Relaxed structures from a DFT study of the surface groups on AlN(0001), with three F for every four top Al atoms

They can include metastable forms, forms that only their symmetry keeps from distorting, and reference structures, such as a clean host or a free molecule. Many lattices were held, and may come from another functional. Learned potentials proposed many of the starting structures, and made any amorphous part.

A slab (48 Al, 9 F, 9 H and 48 N atoms), relaxed in r2SCAN+rVV10 with the first 57 atoms held:
114
Lattice="10.7517 0 0 -5.3759 9.3113 0 0 0 21" pbc="T T F"
H 1.787 0.009 4.75
H 1.787 3.095 4.75
H 7.163 3.113 4.75
H 7.163 6.198 4.75
H 1.787 9.302 4.75
H -0.885 1.552 4.75
H 4.49 4.655 4.75
H 1.787 6.216 4.75
H -0.886 7.759 4.75
N 7.169 0.002 5.772
N 4.48 1.552 5.772
N 9.854 1.552 5.773
N 1.793 3.105 5.773
N 7.169 3.102 5.772
N -0.896 4.656 5.772
N 4.478 4.656 5.773
N -3.583 6.209 5.772
N 1.793 6.206 5.773
N -0.898 7.759 5.773
N 4.48 7.759 5.772
N -3.583 9.309 5.773
Al 3.621 0.064 6.336
Al 6.199 1.552 6.336
Al 3.621 3.04 6.336
Al -1.755 3.167 6.336
Al 0.823 4.655 6.336
Al -1.755 6.144 6.336
Al 3.621 6.271 6.336
Al 6.199 7.759 6.336
Al 3.621 9.248 6.336
Al 0.896 1.552 6.367
Al 6.272 4.656 6.367
Al 0.896 7.759 6.367
N 3.584 0 8.231
N 8.96 0 8.231
N 0.896 1.552 8.231
N 6.272 1.552 8.231
N -1.792 3.104 8.231
N 3.584 3.104 8.231
N 0.896 4.656 8.231
N 6.272 4.656 8.231
N -1.792 6.207 8.231
N 3.584 6.207 8.231
N -4.48 7.759 8.231
N 0.896 7.759 8.231
Al 1.792 0 8.819
Al 7.168 0 8.819
Al -0.896 1.552 8.819
Al 4.48 1.552 8.819
Al 1.792 3.104 8.819
Al 7.168 3.104 8.819
Al -0.896 4.656 8.819
Al 4.48 4.656 8.819
Al -3.584 6.207 8.819
Al 1.792 6.207 8.819
Al -0.896 7.759 8.819
Al 4.48 7.759 8.819
N 1.793 0.002 10.71
N 4.511 1.564 10.673
N 1.786 3.069 10.672
N 7.166 3.108 10.71
N -0.921 4.635 10.673
N 4.458 4.676 10.672
N -3.59 6.237 10.672
N 1.79 6.209 10.71
N -0.862 7.747 10.672
N -0.891 1.555 10.753
N 4.482 7.757 10.754
N 1.788 9.309 10.754
Al 3.618 0 11.225
Al 3.584 3.104 11.235
Al 0.879 4.627 11.224
Al 6.256 4.684 11.232
Al -1.792 6.207 11.236
Al 8.96 0 11.387
Al 0.909 1.54 11.382
Al 6.275 1.569 11.377
Al 8.944 3.109 11.376
Al 3.568 6.203 11.376
Al 0.9 7.742 11.383
Al -4.467 7.771 11.377
N 3.71 0 13.039
N 0.835 4.549 13.039
N 6.21 4.763 13.045
N 3.584 3.105 13.073
N -1.792 6.208 13.074
N 8.96 0 13.292
N 0.963 1.532 13.32
N 6.257 1.62 13.317
N 8.91 3.151 13.315
N 3.535 6.161 13.315
N 0.881 7.691 13.322
N -4.412 7.78 13.316
Al 4.397 1.582 13.748
Al 1.859 3.163 13.748
Al -0.879 4.742 13.748
Al -3.517 6.15 13.75
Al -0.979 7.731 13.749
Al 4.496 4.569 13.751
Al 2.032 -0.001 13.869
Al 7.145 0.001 13.891
Al -0.884 1.573 13.891
Al 7.051 3.31 13.87
Al 1.676 5.999 13.87
Al 4.493 7.739 13.889
F 3.136 1.354 15.064
F 5.32 3.588 15.066
F 2.296 4.379 15.06
F 7.674 4.938 15.063
F -0.058 5.719 15.065
F -2.247 7.958 15.062
F 4.591 7.563 15.548
F 6.945 0.006 15.551
F -0.786 1.742 15.55

A slab (48 Al, 9 F, 9 H and 48 N atoms), relaxed in rev-vdW-DF2 with the first 57 atoms held:
114
Lattice="10.7517 0 0 -5.3759 9.3113 0 0 0 21" pbc="T T F"
H 1.787 0.009 4.75
H 1.787 3.095 4.75
H 7.163 3.113 4.75
H 7.163 6.198 4.75
H 1.787 9.302 4.75
H -0.885 1.552 4.75
H 4.49 4.655 4.75
H 1.787 6.216 4.75
H -0.886 7.759 4.75
N 7.169 0.002 5.772
N 4.48 1.552 5.772
N 9.854 1.552 5.773
N 1.793 3.105 5.773
N 7.169 3.102 5.772
N -0.896 4.656 5.772
N 4.478 4.656 5.773
N -3.583 6.209 5.772
N 1.793 6.206 5.773
N -0.898 7.759 5.773
N 4.48 7.759 5.772
N -3.583 9.309 5.773
Al 3.621 0.064 6.336
Al 6.199 1.552 6.336
Al 3.621 3.04 6.336
Al -1.755 3.167 6.336
Al 0.823 4.655 6.336
Al -1.755 6.144 6.336
Al 3.621 6.271 6.336
Al 6.199 7.759 6.336
Al 3.621 9.248 6.336
Al 0.896 1.552 6.367
Al 6.272 4.656 6.367
Al 0.896 7.759 6.367
N 3.584 0 8.231
N 8.96 0 8.231
N 0.896 1.552 8.231
N 6.272 1.552 8.231
N -1.792 3.104 8.231
N 3.584 3.104 8.231
N 0.896 4.656 8.231
N 6.272 4.656 8.231
N -1.792 6.207 8.231
N 3.584 6.207 8.231
N -4.48 7.759 8.231
N 0.896 7.759 8.231
Al 1.792 0 8.819
Al 7.168 0 8.819
Al -0.896 1.552 8.819
Al 4.48 1.552 8.819
Al 1.792 3.104 8.819
Al 7.168 3.104 8.819
Al -0.896 4.656 8.819
Al 4.48 4.656 8.819
Al -3.584 6.207 8.819
Al 1.792 6.207 8.819
Al -0.896 7.759 8.819
Al 4.48 7.759 8.819
N 1.793 0.002 10.723
N 4.51 1.562 10.686
N 1.784 3.069 10.685
N 7.165 3.108 10.723
N -0.92 4.634 10.685
N 4.459 4.677 10.685
N -3.592 6.236 10.685
N 1.79 6.208 10.723
N -0.862 7.749 10.685
N -0.892 1.553 10.765
N 4.481 7.758 10.766
N 1.789 9.309 10.765
Al 3.617 0 11.255
Al 3.584 3.104 11.257
Al 0.879 4.627 11.254
Al 6.255 4.684 11.262
Al -1.792 6.207 11.257
Al 8.96 0 11.413
Al 0.908 1.54 11.404
Al 6.275 1.568 11.398
Al 8.945 3.108 11.397
Al 3.569 6.203 11.397
Al 0.9 7.743 11.405
Al -4.468 7.771 11.397
N 3.709 0 13.085
N 3.583 3.105 13.103
N 0.834 4.548 13.084
N 6.21 4.764 13.089
N -1.792 6.208 13.103
N 8.96 0 13.335
N 6.261 1.616 13.349
N 8.911 3.145 13.347
N 3.535 6.166 13.347
N -4.418 7.782 13.348
N 0.958 1.53 13.353
N 0.885 7.695 13.353
Al 4.404 1.587 13.799
Al 1.86 3.155 13.799
Al 4.488 4.572 13.801
Al -0.887 4.739 13.798
Al -3.516 6.159 13.801
Al -0.973 7.725 13.8
Al 7.143 0.001 13.941
Al -0.883 1.574 13.94
Al 7.056 3.301 13.91
Al 1.681 6.009 13.909
Al 4.494 7.737 13.936
Al -3.355 9.31 13.911
F 3.11 1.374 15.123
F 5.317 3.556 15.124
F 2.324 4.39 15.12
F 7.7 4.926 15.123
F -0.06 5.749 15.124
F -2.271 7.94 15.123
F 6.921 0.005 15.615
F -0.775 1.769 15.614
F 4.604 7.544 15.611

A slab (48 Al, 9 F, 9 H and 48 N atoms), relaxed in PBEsol with the first 57 atoms held:
114
Lattice="10.7517 0 0 -5.3759 9.3113 0 0 0 21" pbc="T T F"
H 1.787 0.009 4.75
H 1.787 3.095 4.75
H 7.163 3.113 4.75
H 7.163 6.198 4.75
H 1.787 9.302 4.75
H -0.885 1.552 4.75
H 4.49 4.655 4.75
H 1.787 6.216 4.75
H -0.886 7.759 4.75
N 7.169 0.002 5.772
N 4.48 1.552 5.772
N 9.854 1.552 5.773
N 1.793 3.105 5.773
N 7.169 3.102 5.772
N -0.896 4.656 5.772
N 4.478 4.656 5.773
N -3.583 6.209 5.772
N 1.793 6.206 5.773
N -0.898 7.759 5.773
N 4.48 7.759 5.772
N -3.583 9.309 5.773
Al 3.621 0.064 6.336
Al 6.199 1.552 6.336
Al 3.621 3.04 6.336
Al -1.755 3.167 6.336
Al 0.823 4.655 6.336
Al -1.755 6.144 6.336
Al 3.621 6.271 6.336
Al 6.199 7.759 6.336
Al 3.621 9.248 6.336
Al 0.896 1.552 6.367
Al 6.272 4.656 6.367
Al 0.896 7.759 6.367
N 3.584 0 8.231
N 8.96 0 8.231
N 0.896 1.552 8.231
N 6.272 1.552 8.231
N -1.792 3.104 8.231
N 3.584 3.104 8.231
N 0.896 4.656 8.231
N 6.272 4.656 8.231
N -1.792 6.207 8.231
N 3.584 6.207 8.231
N -4.48 7.759 8.231
N 0.896 7.759 8.231
Al 1.792 0 8.819
Al 7.168 0 8.819
Al -0.896 1.552 8.819
Al 4.48 1.552 8.819
Al 1.792 3.104 8.819
Al 7.168 3.104 8.819
Al -0.896 4.656 8.819
Al 4.48 4.656 8.819
Al -3.584 6.207 8.819
Al 1.792 6.207 8.819
Al -0.896 7.759 8.819
Al 4.48 7.759 8.819
N 1.793 0.002 10.717
N 4.511 1.563 10.68
N 1.784 3.067 10.679
N 7.164 3.109 10.718
N -0.922 4.634 10.679
N 4.457 4.677 10.679
N -3.592 6.238 10.679
N 1.789 6.207 10.717
N -0.861 7.748 10.679
N -0.892 1.554 10.759
N 4.481 7.757 10.76
N 1.788 9.309 10.759
Al 3.619 0 11.239
Al 3.583 3.104 11.243
Al 0.878 4.625 11.239
Al 6.254 4.686 11.248
Al -1.792 6.207 11.243
Al 8.96 0 11.401
Al 0.908 1.539 11.394
Al 6.275 1.569 11.387
Al 8.943 3.108 11.387
Al 3.567 6.203 11.387
Al 0.9 7.743 11.395
Al -4.468 7.771 11.387
N 3.718 0 13.065
N 3.583 3.104 13.085
N 0.829 4.54 13.064
N 6.204 4.772 13.071
N -1.793 6.208 13.085
N 8.959 0 13.316
N 0.959 1.527 13.334
N 6.262 1.62 13.33
N 8.906 3.146 13.329
N 3.53 6.165 13.328
N 0.886 7.691 13.335
N -4.416 7.785 13.329
Al 4.405 1.589 13.772
Al 1.86 3.151 13.772
Al 4.484 4.573 13.775
Al -0.891 4.738 13.772
Al -3.516 6.162 13.774
Al -0.972 7.723 13.773
Al 2.029 0 13.882
Al 7.141 0.001 13.912
Al -0.884 1.575 13.911
Al 7.05 3.309 13.883
Al 1.675 6.001 13.883
Al 4.493 7.736 13.908
F 3.104 1.37 15.083
F 5.322 3.552 15.085
F 2.324 4.394 15.081
F 7.702 4.921 15.083
F -0.054 5.755 15.083
F -2.277 7.941 15.082
F 6.915 0.003 15.578
F -0.774 1.773 15.577
F 4.609 7.535 15.573
